Relaxed structures from a DFT study of interstitial H in amorphous In-Ga-Zn oxide (In:Ga:Zn = 1:1:2)

They can include metastable forms and reference structures, such as a clean host or a free molecule. Learned potentials proposed many of the starting structures, and made any amorphous part.

A periodic cell (Ga18In18O90Zn36), relaxed in r2SCAN:
162
Lattice="12.7258 0 0 0 12.7258 0 0 0 12.7258" pbc="T T T"
In 6.608 5.959 0.084
Zn 10.834 7.282 0.137
In 3.535 2.235 0.171
O 4.443 4.106 0.193
Ga 0.709 8.85 0.23
O 9.995 12.242 0.344
O 12.493 1.039 0.381
O 9.921 2.423 0.385
Zn 0.767 5.568 0.576
O 7.629 7.761 0.601
O 12.4 10.35 0.724
O 2.356 8.436 0.827
Ga 8.296 3.066 0.995
O 12.608 7.346 0.97
In 1.022 12.14 1.06
O 7.003 1.746 1.184
O 2.247 1.204 1.432
O 12.274 4.308 1.373
O 2.591 5.521 1.54
Zn 3.6 9.71 1.51
Zn 8.518 11.607 1.489
Zn 10.792 0.895 1.621
O 9.578 9.778 1.574
Zn 0.461 2.51 1.764
O 5.588 9.796 1.819
O 5.714 5.846 2.028
Ga 8.842 8.134 1.99
Ga 4.238 4.688 2.086
O 10.254 6.905 2.109
Zn 10.609 4.933 2.371
Zn 2.407 7.232 2.425
O 2.472 11.022 2.379
O 8.918 3.892 2.505
O 4.367 2.791 2.554
In 11.229 10.654 2.591
Zn 3.16 0.115 2.838
In 5.802 7.787 2.824
Zn 6.005 1.639 2.898
Zn 12.056 7.479 2.881
O 0.053 12.051 2.947
O 11.731 1.897 2.974
O 5.019 12.721 2.964
O 10.043 12.29 3.092
O 3.816 8.244 3.221
Ga 5.819 11.098 3.175
O 7.553 11.611 3.183
O 7.743 8.211 3.43
O 1.466 2.948 3.494
O 12.066 9.164 3.75
O 1.03 6.848 3.892
Ga 3.248 3.009 4.027
O 3.575 4.855 3.975
Zn 0.241 0.926 4.227
Ga 8.151 3.802 4.176
In 0.869 4.788 4.193
O 11.458 4.777 4.182
In 1.212 10.721 4.183
O 6.912 2.441 4.439
Zn 10.972 2.824 4.429
Ga 8.915 11.704 4.399
O 2.089 0.048 4.542
O 5.446 10.266 4.743
O 8.47 5.451 4.766
O 5.709 7.263 5.021
In 7.834 7.315 5.323
In 4.111 8.734 5.302
O 9.288 2.843 5.356
Zn 4.515 5.771 5.382
O 2.089 9.285 5.388
O 9.461 10.257 5.394
Zn 10.305 5.56 5.566
O 3.351 2.331 5.711
Ga 1.432 7.541 5.691
O 12.452 10.962 5.667
O 12.075 1.871 5.833
O 8.645 0.024 5.925
O 9.92 7.452 5.883
In 11.314 9.18 5.857
Ga 7.904 1.708 5.955
Ga 2.958 0.557 6.077
O 1.257 4.594 6.203
O 3.09 7.006 6.386
Zn 5.727 11.074 6.449
O 12.572 7.571 6.542
O 4.573 12.573 6.677
Zn 10.654 1.154 6.88
O 4.803 4.709 6.915
Zn 12.669 3.367 7.007
O 10.988 4.574 7.25
O 6.669 1.791 7.334
In 2.928 3.796 7.288
O 4.5 9.615 7.26
Zn 0.232 11.726 7.317
O 1.829 0.125 7.43
O 7.585 7.511 7.448
In 9.162 11.035 7.35
Zn 6.207 3.635 7.528
O 7.891 4.674 7.529
O 7.111 10.478 7.684
Zn 9.451 7.768 7.804
O 11.093 12.264 7.818
O 9.239 1.975 7.917
Zn 11.999 6.273 7.907
Zn 6.184 8.757 7.914
Ga 9.445 3.814 8.041
O 10.419 9.444 8.011
Ga 5.243 0.797 8.098
Zn 3.517 6.698 8.348
O 1.234 2.927 8.436
In 2.912 10.207 8.389
O 4.023 2.107 8.509
O 0.909 10.359 8.578
In 6.901 5.963 8.884
O 5.339 7.327 8.979
Zn 7.945 1.026 9.138
O 3.194 4.93 9.15
O 0.647 6.045 9.128
O 10.535 6.969 9.21
In 2.238 1.152 9.258
O 8.839 11.931 9.312
O 6.204 0.029 9.42
O 2.96 8.359 9.578
Ga 10.659 12.274 9.605
O 6.149 4.06 9.658
Zn 7.049 11.043 9.669
O 3.354 11.886 9.676
O 9.36 4.118 9.872
Zn 11.06 8.921 9.89
Zn 4.334 3.55 10.011
In 1.307 4.316 10.118
O 0.596 0.331 10.219
Zn 1.328 7.381 10.289
Ga 9.715 5.832 10.442
O 10.724 1.109 10.521
O 7.964 6.539 10.629
In 0.723 10.938 10.554
O 11.33 10.862 10.557
Zn 7.674 3.503 10.739
In 4.748 8.435 10.734
O 6.755 9.46 10.776
O 2.814 2.629 10.931
O 7.693 1.555 11.143
O 0.373 8.846 11.121
O 12.583 3.275 11.246
Ga 12.378 1.469 11.299
Zn 8.196 8.332 11.458
Ga 3.747 11.77 11.472
O 1.679 5.839 11.616
O 10.092 8.664 11.664
Zn 9.401 0.929 11.891
O 10.595 5.621 11.997
O 4.94 6.859 12.011
O 4.417 10.133 11.992
O 2.023 11.454 12.107
O 4.678 0.533 12.211
Ga 6.535 0.711 12.391
Zn 11.16 3.84 12.437
Zn 3.424 5.748 12.361
Zn 10.586 10.471 12.41
O 7.691 4.288 12.51
Zn 6.239 10.185 12.705
O 7.235 11.786 12.71

A periodic cell (Ga18HIn18O90Zn36, charge +1), relaxed in r2SCAN:
163
Lattice="12.7258 0 0 0 12.7258 0 0 0 12.7258" pbc="T T T"
In 6.537 5.938 0.096
Zn 10.789 7.264 0.083
In 3.503 2.212 0.152
O 4.391 4.094 0.2
Ga 0.656 8.854 0.198
O 9.963 12.246 0.338
O 12.452 1.056 0.361
O 9.879 2.458 0.407
Zn 0.721 5.564 0.548
O 7.601 7.724 0.536
O 12.349 10.35 0.692
O 2.314 8.423 0.755
O 12.559 7.341 0.926
Ga 8.25 3.109 0.988
In 0.975 12.136 1.03
O 6.986 1.76 1.159
O 12.242 4.295 1.341
O 2.22 1.178 1.406
Zn 3.55 9.718 1.438
O 9.52 9.766 1.542
Zn 8.473 11.612 1.487
Zn 10.752 0.895 1.628
O 2.52 5.491 1.556
Zn 0.412 2.491 1.739
O 5.551 9.765 1.791
Ga 8.8 8.108 1.921
O 5.632 5.844 2.029
Ga 4.181 4.66 2.09
O 10.216 6.882 2.073
Zn 10.614 4.922 2.343
O 2.398 10.987 2.35
Zn 2.354 7.248 2.364
O 8.808 4.043 2.5
In 11.183 10.649 2.542
O 4.38 2.775 2.567
Zn 3.106 0.07 2.816
Zn 12.017 7.468 2.83
In 5.706 7.791 2.815
Zn 5.995 1.56 2.875
O 0 12.061 2.925
O 4.966 12.678 2.867
O 11.659 1.937 2.972
Ga 5.769 11.071 3.145
O 9.992 12.269 3.064
O 3.725 8.266 3.193
O 7.502 11.596 3.19
O 7.693 8.09 3.359
O 1.456 2.857 3.473
O 11.983 9.144 3.717
O 0.989 6.837 3.835
Ga 3.246 2.933 4.022
O 3.488 4.812 3.987
Ga 8.054 3.728 4.124
In 0.989 4.766 4.085
O 11.518 4.81 4.139
Zn 0.224 0.959 4.183
In 1.144 10.706 4.162
O 6.973 2.252 4.409
Ga 8.882 11.691 4.385
O 2.054 0.007 4.53
Zn 10.953 2.885 4.456
O 5.354 10.259 4.709
O 7.552 5.238 5.027
O 5.61 7.332 5.013
In 7.751 7.335 5.272
In 3.995 8.74 5.284
O 9.254 2.997 5.362
Zn 4.518 5.76 5.354
O 1.955 9.233 5.391
O 9.361 10.206 5.372
Zn 10.973 5.862 5.633
O 3.333 2.286 5.712
Ga 1.355 7.462 5.654
O 12.377 10.927 5.652
O 12.042 1.86 5.805
O 9.806 7.364 5.782
In 11.228 9.166 5.797
O 8.776 0.045 5.91
Ga 7.968 1.708 6.004
H 7.67 4.969 6.019
Ga 2.918 0.516 6.07
O 1.241 4.561 6.128
O 3.009 6.97 6.374
O 12.389 7.336 6.366
Zn 5.683 11.033 6.416
O 4.521 12.519 6.687
Zn 10.647 1.055 6.815
O 4.806 4.671 6.87
Zn 12.681 3.329 6.964
In 2.911 3.803 7.249
O 4.442 9.594 7.234
O 6.662 1.704 7.346
O 11.044 4.587 7.261
In 9.133 11.006 7.337
Zn 0.199 11.678 7.3
O 1.779 0.098 7.419
O 7.835 4.616 7.441
O 7.538 7.467 7.401
Zn 6.111 3.518 7.553
O 7.074 10.448 7.653
O 9.217 1.968 7.816
Zn 9.401 7.714 7.759
O 11.072 12.216 7.822
Ga 9.454 3.81 7.93
Zn 6.129 8.726 7.873
O 10.389 9.379 7.939
Ga 5.197 0.727 8.111
Zn 12 6.24 8.067
Zn 3.414 6.705 8.348
O 1.23 2.934 8.409
In 2.888 10.222 8.389
O 4.015 2.083 8.491
O 0.877 10.324 8.566
In 6.813 5.923 8.827
O 5.281 7.311 8.943
O 0.809 6.102 9.049
Zn 7.9 1.014 9.109
O 3.213 4.903 9.128
In 2.204 1.149 9.233
O 10.509 6.955 9.182
O 8.799 11.926 9.274
O 6.16 12.719 9.446
O 6.134 4.018 9.612
O 2.941 8.385 9.587
Zn 7.014 11.016 9.645
Ga 10.613 12.286 9.598
O 3.329 11.902 9.658
O 9.306 4.115 9.762
Zn 11.028 8.923 9.865
Zn 4.316 3.51 9.993
In 1.323 4.314 10.095
O 0.555 0.334 10.197
Zn 1.34 7.412 10.326
Ga 9.653 5.807 10.394
O 10.68 1.122 10.512
O 7.923 6.531 10.525
In 0.674 10.942 10.53
O 11.277 10.858 10.532
Zn 7.666 3.49 10.704
In 4.729 8.426 10.721
O 6.715 9.447 10.759
O 2.784 2.62 10.912
O 7.676 1.551 11.113
O 0.304 8.844 11.091
O 12.554 3.291 11.196
Ga 12.348 1.482 11.272
Zn 8.152 8.296 11.404
Ga 3.715 11.77 11.455
O 1.644 5.833 11.601
O 10.045 8.654 11.623
Zn 9.375 0.949 11.904
O 10.554 5.604 11.937
O 4.891 6.838 11.991
O 4.381 10.134 11.988
O 1.983 11.446 12.079
O 4.654 0.534 12.184
Ga 6.512 0.713 12.365
Zn 11.135 3.835 12.403
Zn 3.382 5.73 12.361
Zn 10.519 10.467 12.379
O 7.655 4.3 12.467
Zn 6.211 10.187 12.684
O 7.202 11.789 12.708

A periodic cell (Ga18HIn18O90Zn36, charge +1), relaxed in HSE06:
163
Lattice="12.7258 0 0 0 12.7258 0 0 0 12.7258" pbc="T T T"
O 7.186 11.796 0.007
In 3.478 2.187 0.112
In 6.543 5.948 0.13
Zn 10.796 7.26 0.072
O 4.362 4.046 0.229
Ga 0.669 8.865 0.21
O 9.958 12.244 0.33
O 12.463 1.053 0.364
O 9.871 2.465 0.397
O 7.621 7.708 0.537
Zn 0.734 5.576 0.554
O 12.356 10.356 0.702
O 2.31 8.434 0.794
O 12.563 7.351 0.92
Ga 8.248 3.112 0.983
In 0.982 12.143 1.042
O 6.984 1.77 1.159
O 12.234 4.303 1.322
O 2.233 1.179 1.402
Zn 3.541 9.7 1.52
Zn 8.482 11.597 1.489
Zn 10.756 0.892 1.619
O 2.532 5.496 1.551
O 9.527 9.757 1.551
Zn 0.394 2.507 1.746
O 5.547 9.756 1.805
Ga 8.803 8.105 1.927
O 5.605 5.852 2.027
Ga 4.169 4.641 2.098
O 10.218 6.886 2.063
Zn 10.614 4.928 2.34
Zn 2.359 7.235 2.382
O 2.387 11.001 2.368
O 8.807 4.038 2.496
In 11.188 10.647 2.535
O 4.386 2.787 2.629
Zn 3.117 0.074 2.82
Zn 12.016 7.483 2.819
In 5.704 7.781 2.836
Zn 5.983 1.564 2.874
O 12.724 12.058 2.925
O 4.976 12.666 2.876
O 11.654 1.933 2.974
O 9.995 12.254 3.054
O 3.737 8.258 3.205
Ga 5.78 11.065 3.155
O 7.513 11.571 3.201
O 7.689 8.057 3.357
O 1.448 2.884 3.472
O 11.962 9.15 3.716
O 0.98 6.829 3.838
Ga 3.228 2.956 4.045
O 3.456 4.831 3.991
Ga 8.06 3.718 4.117
In 0.977 4.771 4.115
O 11.517 4.812 4.138
Zn 0.22 0.966 4.185
In 1.142 10.73 4.169
O 6.987 2.246 4.398
Ga 8.892 11.696 4.383
O 2.051 0.019 4.534
Zn 10.959 2.888 4.463
O 5.35 10.256 4.714
O 7.563 5.225 5.024
O 5.607 7.333 5.019
In 7.748 7.311 5.267
In 3.995 8.748 5.287
O 1.964 9.235 5.342
O 9.251 2.989 5.356
Zn 4.484 5.774 5.361
O 9.381 10.228 5.378
Zn 10.965 5.859 5.637
Ga 1.349 7.488 5.638
O 3.299 2.293 5.723
O 12.401 10.901 5.668
O 12.03 1.861 5.812
O 9.802 7.368 5.761
In 11.224 9.172 5.787
O 8.776 0.051 5.905
Ga 7.962 1.709 5.992
H 7.677 4.962 6.009
Ga 2.908 0.523 6.076
O 1.232 4.556 6.142
O 2.996 6.997 6.371
O 12.389 7.35 6.359
Zn 5.663 11.038 6.421
O 4.519 12.539 6.675
Zn 10.629 1.047 6.813
O 4.769 4.663 6.858
Zn 12.675 3.322 6.978
O 4.431 9.594 7.238
O 6.655 1.733 7.319
In 2.892 3.796 7.256
O 11.032 4.59 7.261
In 9.13 11.006 7.332
Zn 0.211 11.664 7.316
O 1.767 0.123 7.419
O 7.835 4.632 7.438
O 7.541 7.463 7.381
Zn 6.109 3.549 7.544
O 7.077 10.445 7.639
Zn 9.405 7.718 7.734
O 9.211 1.974 7.819
Zn 6.133 8.72 7.848
O 11.076 12.215 7.818
Ga 9.444 3.812 7.93
O 10.378 9.387 7.925
Ga 5.208 0.751 8.085
Zn 12.008 6.25 8.059
Zn 3.441 6.699 8.341
O 1.228 2.933 8.419
In 2.913 10.192 8.441
O 4.008 2.077 8.488
O 0.913 10.327 8.585
In 6.836 5.934 8.832
O 5.304 7.309 8.94
Zn 7.904 1.006 9.107
O 3.192 4.902 9.115
O 0.773 6.09 9.093
In 2.202 1.146 9.226
O 10.508 6.965 9.163
O 8.81 11.918 9.262
O 6.171 12.72 9.401
O 6.133 4.038 9.6
O 2.972 8.359 9.599
Zn 7.015 11.014 9.625
Ga 10.62 12.275 9.589
O 3.323 11.887 9.665
O 9.293 4.126 9.755
Zn 11.006 8.932 9.851
Zn 4.308 3.516 9.959
In 1.316 4.311 10.096
O 0.575 0.329 10.21
Zn 1.356 7.399 10.347
Ga 9.665 5.814 10.375
O 10.694 1.098 10.515
O 7.947 6.545 10.5
In 0.683 10.943 10.539
O 11.294 10.854 10.521
Zn 7.652 3.504 10.711
In 4.758 8.403 10.726
O 6.719 9.449 10.758
O 2.784 2.612 10.895
O 7.665 1.553 11.115
O 0.347 8.858 11.108
O 12.559 3.273 11.187
Ga 12.355 1.47 11.274
Zn 8.155 8.295 11.407
Ga 3.709 11.757 11.458
O 1.664 5.809 11.604
O 10.05 8.662 11.618
Zn 9.377 0.957 11.898
O 10.554 5.607 11.918
O 4.915 6.799 11.964
O 4.383 10.12 11.951
O 1.979 11.455 12.09
O 4.655 0.526 12.174
Ga 6.51 0.719 12.377
Zn 11.141 3.839 12.383
Zn 3.399 5.704 12.373
Zn 10.539 10.471 12.375
O 7.63 4.306 12.478
Zn 6.181 10.207 12.686

A periodic cell (Ga18HIn18O90Zn36, charge +1), relaxed in r2SCAN:
163
Lattice="12.7258 0 0 0 12.7258 0 0 0 12.7258" pbc="T T T"
Zn 6.242 10.161 0.024
In 6.578 5.996 0.116
Zn 10.791 7.271 0.129
O 7.224 11.773 0.055
In 3.513 2.179 0.183
O 4.384 4.059 0.206
Ga 0.676 8.845 0.254
O 12.469 1.059 0.382
O 9.9 2.451 0.41
O 10.002 12.209 0.402
Zn 0.749 5.57 0.571
O 7.616 7.786 0.557
O 2.335 8.418 0.805
O 12.359 10.336 0.75
Ga 8.297 3.116 1.038
O 12.573 7.331 0.966
In 0.973 12.138 1.078
O 7.02 1.78 1.194
O 12.268 4.287 1.335
O 2.23 1.178 1.45
Zn 3.569 9.704 1.516
O 2.546 5.5 1.559
O 9.518 9.749 1.622
Zn 8.494 11.59 1.554
Zn 10.774 0.897 1.675
Zn 0.421 2.505 1.767
O 5.582 9.738 1.862
O 5.594 5.886 2.002
Ga 8.793 8.091 2.001
Ga 4.193 4.659 2.092
O 10.234 6.885 2.101
Zn 10.685 4.935 2.364
Zn 2.37 7.238 2.405
O 2.397 10.986 2.397
O 8.907 4.054 2.514
O 4.408 2.794 2.622
In 11.18 10.659 2.593
Zn 3.127 0.062 2.85
O 4.986 12.67 2.764
Zn 6.013 1.543 2.895
Zn 12.027 7.474 2.868
In 5.708 7.778 2.912
O 11.66 1.964 3.007
O 12.72 12.09 2.963
O 9.992 12.291 3.102
Ga 5.777 11.082 3.177
O 3.718 8.278 3.251
O 7.513 11.58 3.257
O 7.709 7.925 3.443
O 1.451 2.86 3.516
O 11.987 9.15 3.76
O 1 6.859 3.882
Ga 3.241 2.943 4.045
O 3.44 4.83 4.005
Ga 8.072 3.747 4.095
Zn 0.249 1.006 4.211
In 1.03 4.785 4.166
O 11.571 4.821 4.173
In 1.139 10.744 4.199
O 7.164 2.139 4.302
Ga 8.892 11.736 4.44
Zn 10.964 2.911 4.5
O 2.075 0.041 4.557
O 7.075 5.045 4.844
O 5.285 10.358 4.753
O 5.562 7.38 5.098
In 7.684 6.996 5.333
In 3.981 8.819 5.329
O 9.275 3.135 5.419
Zn 4.348 5.869 5.375
O 1.94 9.289 5.443
O 9.403 10.256 5.41
O 3.348 2.314 5.743
Zn 10.985 5.83 5.684
Ga 1.328 7.528 5.688
O 12.371 10.949 5.683
O 12.054 1.873 5.849
O 9.749 7.268 5.789
In 11.215 9.173 5.818
O 8.803 0.087 5.976
Ga 8.041 1.768 6.003
Ga 2.989 0.518 6.078
O 1.296 4.555 6.201
Zn 6.425 4.078 6.441
O 2.963 7.044 6.43
O 12.364 7.361 6.398
Zn 5.704 11.107 6.466
O 4.703 12.716 6.546
Zn 10.678 1.05 6.869
O 4.783 4.858 6.949
Zn 0.002 3.327 7.021
O 6.621 2.233 7.1
In 2.983 3.791 7.315
O 11.095 4.577 7.325
O 4.445 9.684 7.272
Zn 0.232 11.65 7.336
O 7.512 7.491 7.412
In 9.147 10.998 7.381
O 1.948 12.656 7.459
O 7.933 4.775 7.571
Zn 9.384 7.694 7.738
O 7.09 10.459 7.665
Zn 6.113 8.743 7.841
Ga 5.382 1.07 7.866
O 9.228 1.989 7.858
O 10.391 9.355 7.947
O 11.11 12.214 7.864
Ga 9.474 3.848 7.978
Zn 12.008 6.256 8.112
O 1.284 2.88 8.444
Zn 3.418 6.702 8.382
In 2.875 10.266 8.42
O 4.029 2.128 8.509
O 0.86 10.301 8.619
In 6.805 5.964 8.846
H 6.367 3.43 8.911
O 5.275 7.332 8.962
O 6.342 0.178 9.122
O 0.836 6.099 9.066
Zn 8.1 1.02 9.19
O 3.245 4.899 9.212
O 10.49 6.959 9.201
In 2.286 1.081 9.265
O 8.858 11.877 9.341
O 2.947 8.409 9.617
Zn 6.971 11.111 9.593
Ga 10.674 12.245 9.643
O 6.198 3.924 9.736
O 9.383 4.096 9.84
O 3.377 11.866 9.752
Zn 11.015 8.913 9.88
Zn 4.28 3.463 10.046
In 1.328 4.298 10.109
O 0.583 0.305 10.205
Ga 9.65 5.827 10.432
Zn 1.365 7.405 10.359
O 10.701 1.091 10.545
O 7.903 6.528 10.583
O 11.311 10.82 10.583
In 0.702 10.91 10.588
In 4.737 8.453 10.74
O 6.707 9.524 10.743
Zn 7.848 3.445 10.844
O 2.781 2.549 10.949
O 0.333 8.825 11.15
O 7.721 1.506 11.171
O 12.56 3.277 11.193
Ga 12.385 1.467 11.283
Zn 8.139 8.349 11.404
Ga 3.731 11.738 11.548
O 1.66 5.814 11.616
O 10.041 8.648 11.648
O 4.923 6.798 11.928
Zn 9.424 0.895 11.966
O 10.555 5.614 11.972
O 4.399 10.107 12.086
O 1.992 11.439 12.144
O 4.698 0.52 12.202
Zn 11.154 3.838 12.403
Zn 3.409 5.724 12.366
Zn 10.539 10.436 12.427
Ga 6.547 0.703 12.453
O 7.66 4.314 12.538

A periodic cell (Ga18HIn18O90Zn36, charge +1), relaxed in HSE06:
163
Lattice="12.7258 0 0 0 12.7258 0 0 0 12.7258" pbc="T T T"
Zn 6.208 10.193 0.022
In 3.494 2.159 0.144
Zn 10.8 7.268 0.118
O 7.213 11.785 0.071
O 4.362 4.02 0.236
In 6.579 5.995 0.156
Ga 0.692 8.858 0.263
O 12.48 1.055 0.385
O 9.894 2.458 0.405
O 9.999 12.206 0.393
Zn 0.759 5.583 0.577
O 7.637 7.757 0.563
O 2.334 8.429 0.841
O 12.369 10.344 0.755
Ga 8.295 3.117 1.039
O 12.579 7.345 0.961
In 0.985 12.147 1.084
O 7.015 1.79 1.19
O 12.261 4.297 1.322
O 2.244 1.184 1.442
O 2.556 5.505 1.556
Zn 3.559 9.692 1.586
O 9.529 9.737 1.627
Zn 8.503 11.571 1.552
Zn 10.781 0.888 1.67
Zn 0.403 2.52 1.774
O 5.575 9.738 1.87
O 5.573 5.889 2.008
Ga 8.799 8.086 2.006
Ga 4.183 4.643 2.101
O 10.238 6.886 2.092
Zn 10.68 4.936 2.363
Zn 2.376 7.226 2.422
O 2.39 11.004 2.409
O 8.901 4.046 2.518
In 11.189 10.655 2.582
O 4.415 2.811 2.679
Zn 3.138 0.071 2.849
O 4.996 12.664 2.792
Zn 6.002 1.554 2.893
Zn 12.027 7.488 2.859
In 5.71 7.773 2.921
O 11.656 1.959 3.01
O 12.721 12.086 2.959
O 9.998 12.272 3.092
Ga 5.788 11.079 3.188
O 3.733 8.268 3.258
O 7.526 11.555 3.262
O 7.703 7.907 3.436
O 1.442 2.882 3.517
O 11.964 9.155 3.759
O 0.991 6.85 3.883
O 3.406 4.849 4.005
Ga 3.224 2.967 4.065
Ga 8.069 3.742 4.099
Zn 0.248 1.016 4.213
In 1.014 4.788 4.188
O 11.567 4.819 4.171
In 1.142 10.771 4.204
O 7.165 2.138 4.299
Ga 8.902 11.736 4.435
Zn 10.965 2.911 4.506
O 2.076 0.053 4.558
O 5.288 10.351 4.758
O 7.088 5.042 4.856
O 5.56 7.382 5.096
In 7.68 6.988 5.322
In 3.982 8.824 5.326
O 9.267 3.124 5.416
Zn 4.324 5.883 5.373
O 1.951 9.287 5.385
O 9.421 10.273 5.416
O 3.327 2.326 5.749
Zn 10.973 5.823 5.684
Ga 1.322 7.549 5.669
O 12.4 10.926 5.698
O 9.741 7.262 5.765
In 11.219 9.185 5.81
O 12.04 1.876 5.854
O 8.802 0.09 5.965
Ga 8.032 1.766 5.994
Ga 2.973 0.536 6.086
O 1.283 4.55 6.208
Zn 6.406 4.082 6.449
O 2.95 7.067 6.426
O 12.363 7.377 6.389
Zn 5.679 11.111 6.473
O 4.677 12.718 6.559
Zn 10.661 1.042 6.866
O 4.748 4.847 6.926
Zn 12.718 3.322 7.031
O 6.613 2.224 7.085
In 2.962 3.787 7.315
O 11.078 4.58 7.324
O 4.439 9.67 7.274
Zn 0.249 11.65 7.347
O 7.517 7.477 7.391
In 9.141 10.998 7.373
O 1.901 0.012 7.451
O 7.915 4.76 7.588
Zn 9.391 7.693 7.704
O 7.09 10.456 7.653
Zn 6.123 8.733 7.816
Ga 5.376 1.072 7.863
O 9.219 1.99 7.859
O 10.377 9.362 7.93
O 11.113 12.211 7.859
Ga 9.463 3.843 7.981
Zn 12.012 6.265 8.099
Zn 3.458 6.69 8.368
O 4.021 2.121 8.503
O 1.277 2.893 8.456
In 2.911 10.212 8.481
O 0.91 10.313 8.63
H 6.378 3.457 8.912
In 6.84 5.978 8.856
O 5.307 7.326 8.964
O 6.34 0.17 9.106
O 0.793 6.091 9.111
Zn 8.094 1.01 9.192
O 3.226 4.899 9.195
O 10.486 6.968 9.18
In 2.272 1.089 9.256
O 8.865 11.87 9.325
O 2.986 8.372 9.632
Zn 6.98 11.1 9.578
Ga 10.678 12.237 9.631
O 6.196 3.94 9.734
O 3.367 11.858 9.744
O 9.374 4.103 9.837
Zn 10.978 8.923 9.859
Zn 4.273 3.467 10.008
In 1.318 4.301 10.11
O 0.595 0.303 10.217
Ga 9.668 5.832 10.415
Zn 1.381 7.394 10.379
O 10.712 1.069 10.549
O 7.933 6.536 10.563
O 11.326 10.815 10.564
In 0.709 10.915 10.591
O 6.715 9.517 10.749
In 4.773 8.425 10.751
O 2.785 2.543 10.931
Zn 7.835 3.463 10.855
O 7.714 1.513 11.171
O 12.567 3.261 11.189
O 0.388 8.846 11.165
Ga 12.388 1.457 11.287
Zn 8.144 8.338 11.418
Ga 3.725 11.733 11.537
O 1.681 5.793 11.62
O 10.049 8.657 11.642
O 4.948 6.767 11.921
Zn 9.426 0.905 11.963
O 10.567 5.619 11.951
O 4.401 10.1 12.039
O 1.99 11.457 12.145
O 4.699 0.514 12.194
Zn 11.162 3.842 12.389
Zn 3.425 5.702 12.38
Zn 10.562 10.442 12.418
Ga 6.546 0.711 12.457
O 7.647 4.321 12.554
